Relaxed structures: R-3m RbTmO2(0001) on Pm-3m KTaO3(100)

10 cells of RbTmO2(0001) on 6 of KTaO3(100), with [1-100] along [011]; the film is strained by −0.7% and −4.5% in the plane and +1.4% along its normal. The learned potential PET-MAD placed the film on the substrate, for up to three pairs of terminations. DFT then relaxed up to 6 Å on each side of the interface, with the rest of the substrate held and the rest of the film rigid, and the same atoms of each slab alone.

The interface (30 K, 150 O, 30 Rb, 30 Ta and 30 Tm atoms), relaxed in r2SCAN+rVV10:
270
Lattice="3.982 3.982 0 -11.9461 11.9461 0 0 0 56" pbc="T T F"
K 3.977 3.984 7.109
K -0.005 7.966 7.109
K -3.987 11.948 7.109
O -1.988 5.972 7.253
O -5.97 9.954 7.253
O -9.952 13.937 7.253
Ta 1.992 1.991 9.033
Ta -1.99 5.973 9.033
Ta -5.972 9.955 9.033
O -0.054 1.966 9.171
O -2.013 3.926 9.174
O 2.012 4.031 9.177
O -4.035 5.948 9.171
O 0.053 5.991 9.176
O -5.995 7.908 9.174
O -1.97 8.013 9.177
O -8.018 9.93 9.171
O -3.929 9.973 9.176
O -9.977 11.89 9.174
O -5.952 11.995 9.177
O -7.911 13.955 9.176
Ta -1.99 1.99 9.448
Ta -5.972 5.972 9.448
Ta -9.954 9.954 9.448
K 0 3.981 11.246
K -3.982 7.963 11.246
K -7.964 11.945 11.246
O 1.991 1.989 11.341
K -3.981 3.98 11.27
O -1.991 5.971 11.341
O 1.992 5.971 11.293
K -7.963 7.962 11.27
O -5.973 9.954 11.341
O -1.99 9.953 11.293
K -11.945 11.944 11.27
O -5.972 13.935 11.293
Ta -1.991 1.991 13.302
O 0 1.991 13.302
Ta 1.991 1.991 13.302
O -1.991 3.982 13.302
O 1.991 3.982 13.302
Ta -5.973 5.973 13.302
O -3.982 5.973 13.302
Ta -1.991 5.973 13.302
O 0 5.973 13.302
O -5.973 7.964 13.302
O -1.991 7.964 13.302
Ta -9.955 9.955 13.302
O -7.964 9.955 13.302
Ta -5.973 9.955 13.302
O -3.982 9.955 13.302
O -9.955 11.946 13.302
O -5.973 11.946 13.302
O -7.964 13.937 13.302
K 0 0 15.293
O -1.991 1.991 15.293
O 1.991 1.991 15.293
K -3.982 3.982 15.293
K 0 3.982 15.293
O -5.973 5.973 15.293
O -1.991 5.973 15.293
K -7.964 7.964 15.293
K -3.982 7.964 15.293
O -9.955 9.955 15.293
O -5.973 9.955 15.293
K -7.964 11.946 15.293
Ta -1.991 1.991 17.284
O 0 1.991 17.284
Ta 1.991 1.991 17.284
O -1.991 3.982 17.284
O 1.991 3.982 17.284
Ta -5.973 5.973 17.284
O -3.982 5.973 17.284
Ta -1.991 5.973 17.284
O 0 5.973 17.284
O -5.973 7.964 17.284
O -1.991 7.964 17.284
Ta -9.955 9.955 17.284
O -7.964 9.955 17.284
Ta -5.973 9.955 17.284
O -3.982 9.955 17.284
O -9.955 11.946 17.284
O -5.973 11.946 17.284
O -7.964 13.937 17.284
K 0 0 19.275
O -1.991 1.991 19.275
O 1.991 1.991 19.275
K -3.982 3.982 19.275
K 0 3.982 19.275
O -5.973 5.973 19.275
O -1.991 5.973 19.275
K -7.964 7.964 19.275
K -3.982 7.964 19.275
O -9.955 9.955 19.275
O -5.973 9.955 19.275
K -7.964 11.946 19.275
Ta -1.991 1.991 21.266
O 0 1.991 21.266
Ta 1.991 1.991 21.266
O -1.991 3.982 21.266
O 1.991 3.982 21.266
Ta -5.973 5.973 21.266
O -3.982 5.973 21.266
Ta -1.991 5.973 21.266
O 0 5.973 21.266
O -5.973 7.964 21.266
O -1.991 7.964 21.266
Ta -9.955 9.955 21.266
O -7.964 9.955 21.266
Ta -5.973 9.955 21.266
O -3.982 9.955 21.266
O -9.955 11.946 21.266
O -5.973 11.946 21.266
O -7.964 13.937 21.266
O -5.971 5.975 23.248
K 0.002 0.002 23.317
O -1.988 1.989 23.259
O 1.992 1.992 23.294
K -3.973 3.976 23.296
K 0.005 3.981 23.29
O -1.992 5.968 23.262
K -7.97 7.973 23.296
K -3.979 7.967 23.272
O -9.957 9.958 23.259
O -5.978 9.954 23.262
K -7.965 11.951 23.29
Ta 1.995 1.996 25.139
Ta -1.988 5.979 25.1
Ta -5.968 9.959 25.1
O -2.007 7.912 25.345
O -4.034 9.939 25.345
O 0.051 2.012 25.434
O 1.973 3.934 25.429
O -1.967 4.036 25.369
O -0.053 5.95 25.367
Ta -5.967 5.98 25.435
O -3.927 5.998 25.375
O -5.948 8.02 25.375
O -7.91 9.979 25.368
O -5.997 11.893 25.368
O -9.934 11.998 25.434
O -8.012 13.919 25.43
Ta -1.993 2.006 25.494
Ta -9.941 9.953 25.494
O -2.023 9.923 27.221
O 1.9 6.059 27.288
O -5.886 13.847 27.288
K -3.961 7.986 27.448
K -0.016 4.034 27.514
K -7.913 11.93 27.514
Rb -3.51 3.66 29.607
Rb -8.285 8.437 29.607
Rb -1.058 1.241 29.705
Rb -10.711 10.885 29.704
Rb -5.847 6.098 29.822
O -1.6 3.171 31.488
O -3.982 5.558 31.544
O -6.388 7.964 31.544
O -8.775 10.346 31.488
O 0.788 0.788 31.553
O 1.643 4.021 31.587
O -0.745 6.425 31.572
O -3.148 8.797 31.618
O -5.521 11.201 31.572
O -7.925 13.588 31.588
Tm 0.282 2.671 32.635
Tm -2.104 5.056 32.614
Tm -6.89 9.842 32.613
Tm -9.275 12.227 32.634
Tm 1.065 5.843 32.72
Tm -4.496 7.45 32.666
Tm -1.319 8.223 32.747
Tm -3.723 10.627 32.746
Tm -6.103 13.011 32.72
Tm 3.452 3.452 32.755
O 2.103 2.103 33.837
O -0.282 4.496 33.818
O -2.667 6.874 33.837
O -5.072 9.279 33.836
O -7.45 11.664 33.817
O -1.054 1.345 33.862
O -3.427 3.724 33.856
O -5.831 6.115 33.874
O -8.222 8.518 33.856
O -10.601 10.892 33.862
Rb 0.774 0.774 35.948
Rb -1.615 3.164 35.948
Rb 1.571 3.96 35.948
Rb -4.004 5.553 35.948
Rb -0.818 6.349 35.948
Rb -6.393 7.942 35.948
Rb -3.208 8.739 35.948
Rb -8.782 10.331 35.948
Rb -5.597 11.128 35.948
Rb -7.986 13.517 35.948
O 0.254 2.644 38.065
O 3.44 3.44 38.065
O -2.135 5.033 38.065
O 1.051 5.83 38.065
O -4.524 7.423 38.065
O -1.338 8.219 38.065
O -6.913 9.812 38.065
O -3.728 10.608 38.065
O -9.303 12.201 38.065
O -6.117 12.997 38.065
Tm -1.084 1.305 39.225
Tm 2.101 2.102 39.225
Tm -3.473 3.695 39.225
Tm -0.288 4.491 39.225
Tm -5.863 6.084 39.225
Tm -2.677 6.88 39.225
Tm -8.252 8.473 39.225
Tm -5.066 9.27 39.225
Tm -10.641 10.862 39.225
Tm -7.456 11.659 39.225
O 0.763 0.763 40.385
O -1.626 3.153 40.385
O 1.559 3.949 40.385
O -4.016 5.542 40.385
O -0.83 6.338 40.385
O -6.405 7.931 40.385
O -3.219 8.727 40.385
O -8.794 10.32 40.385
O -5.609 11.117 40.385
O -7.998 13.506 40.385
Rb 0.243 2.633 42.501
Rb 3.429 3.429 42.501
Rb -2.146 5.022 42.501
Rb 1.04 5.818 42.501
Rb -4.535 7.411 42.501
Rb -1.349 8.208 42.501
Rb -6.924 9.8 42.501
Rb -3.739 10.597 42.501
Rb -9.313 12.19 42.501
Rb -6.128 12.986 42.501
O -1.129 1.262 44.559
O 2.104 2.106 44.61
O -3.518 3.652 44.559
O -0.285 4.495 44.61
O -5.908 6.041 44.559
O -2.674 6.884 44.61
O -8.297 8.43 44.559
O -5.063 9.273 44.61
O -10.686 10.819 44.559
O -7.453 11.663 44.61
Tm 0.748 0.746 45.739
Tm -1.641 3.135 45.739
Tm -4.03 5.525 45.739
Tm -6.42 7.914 45.739
Tm -8.809 10.303 45.739
Tm 1.535 3.923 45.874
Tm -0.854 6.312 45.874
Tm -3.243 8.702 45.874
Tm -5.633 11.091 45.874
Tm -8.022 13.48 45.874
O 0.162 2.552 46.925
O -2.228 4.941 46.925
O -4.617 7.33 46.925
O -7.006 9.72 46.925
O -9.395 12.109 46.925
O 3.424 3.423 47.019
O 1.034 5.812 47.019
O -1.355 8.202 47.019
O -3.744 10.591 47.019
O -6.133 12.98 47.019
Rb -1.06 1.323 48.889
Rb -3.449 3.712 48.889
Rb -5.838 6.101 48.889
Rb -8.227 8.491 48.889
Rb -10.616 10.88 48.889

The strained slab of R-3m RbTmO2(0001) alone (60 O, 30 Rb and 30 Tm atoms), relaxed in r2SCAN+rVV10:
120
Lattice="3.982 3.982 0 -11.9461 11.9461 0 0 0 33.6" pbc="T T F"
Rb -1.119 1.27 7.277
Rb -3.512 3.656 7.277
Rb -5.898 6.049 7.277
Rb -8.29 8.435 7.277
Rb -10.677 10.826 7.277
O 0.772 0.773 9.069
O -1.618 3.162 9.069
O -4.007 5.551 9.069
O -6.396 7.94 9.069
O -8.785 10.329 9.069
O 1.645 4.035 9.171
O -0.744 6.424 9.171
O -3.134 8.813 9.171
O -5.523 11.203 9.171
O -7.912 13.592 9.171
Tm 0.28 2.67 10.196
Tm -2.11 5.059 10.195
Tm -4.498 7.449 10.196
Tm -6.888 9.838 10.195
Tm -9.277 12.227 10.196
Tm 3.451 3.452 10.325
Tm 1.062 5.841 10.326
Tm -1.327 8.23 10.326
Tm -3.716 10.62 10.326
Tm -6.106 13.009 10.326
O -1.044 1.346 11.438
O 2.094 2.095 11.388
O -3.434 3.735 11.438
O -0.295 4.484 11.388
O -5.823 6.124 11.438
O -2.684 6.874 11.388
O -8.212 8.513 11.438
O -5.073 9.263 11.388
O -10.601 10.903 11.438
O -7.463 11.652 11.388
Rb 0.771 0.771 13.526
Rb -1.618 3.16 13.526
Rb 1.567 3.957 13.526
Rb -4.007 5.549 13.526
Rb -0.822 6.346 13.526
Rb -6.397 7.939 13.526
Rb -3.211 8.735 13.526
Rb -8.786 10.328 13.526
Rb -5.6 11.124 13.526
Rb -7.989 13.514 13.526
O 0.251 2.641 15.643
O 3.436 3.437 15.643
O -2.138 5.03 15.643
O 1.047 5.826 15.643
O -4.528 7.419 15.643
O -1.342 8.215 15.643
O -6.917 9.808 15.643
O -3.731 10.605 15.643
O -9.306 12.197 15.643
O -6.12 12.994 15.643
Tm -1.088 1.302 16.803
Tm 2.098 2.098 16.803
Tm -3.477 3.691 16.803
Tm -0.291 4.487 16.803
Tm -5.866 6.08 16.803
Tm -2.68 6.877 16.803
Tm -8.255 8.47 16.803
Tm -5.07 9.266 16.803
Tm -10.645 10.859 16.803
Tm -7.459 11.655 16.803
O 0.759 0.76 17.963
O -1.63 3.149 17.963
O 1.556 3.946 17.963
O -4.019 5.538 17.963
O -0.834 6.335 17.963
O -6.408 7.928 17.963
O -3.223 8.724 17.963
O -8.798 10.317 17.963
O -5.612 11.113 17.963
O -8.001 13.502 17.963
Rb 0.24 2.629 20.079
Rb 3.426 3.426 20.079
Rb -2.149 5.019 20.079
Rb 1.036 5.815 20.079
Rb -4.538 7.408 20.079
Rb -1.353 8.204 20.079
Rb -6.928 9.797 20.079
Rb -3.742 10.593 20.079
Rb -9.317 12.186 20.079
Rb -6.131 12.982 20.079
O -1.132 1.259 22.137
O -3.522 3.648 22.137
O -5.911 6.037 22.137
O -8.3 8.427 22.137
O -10.689 10.816 22.137
O 2.101 2.102 22.188
O -0.288 4.491 22.188
O -2.677 6.881 22.188
O -5.067 9.27 22.188
O -7.456 11.659 22.188
Tm 0.745 0.743 23.317
Tm -1.645 3.132 23.317
Tm -4.034 5.521 23.317
Tm -6.423 7.91 23.317
Tm -8.812 10.3 23.317
Tm 1.532 3.92 23.452
Tm -0.857 6.309 23.452
Tm -3.247 8.698 23.452
Tm -5.636 11.087 23.452
Tm -8.025 13.477 23.452
O 0.158 2.549 24.503
O -2.231 4.938 24.503
O -4.62 7.327 24.503
O -7.009 9.716 24.503
O -9.398 12.105 24.503
O 3.42 3.42 24.597
O 1.031 5.809 24.597
O -1.358 8.198 24.597
O -3.747 10.587 24.597
O -6.137 12.977 24.597
Rb -1.063 1.319 26.467
Rb -3.452 3.709 26.467
Rb -5.841 6.098 26.467
Rb -8.23 8.487 26.467
Rb -10.62 10.876 26.467
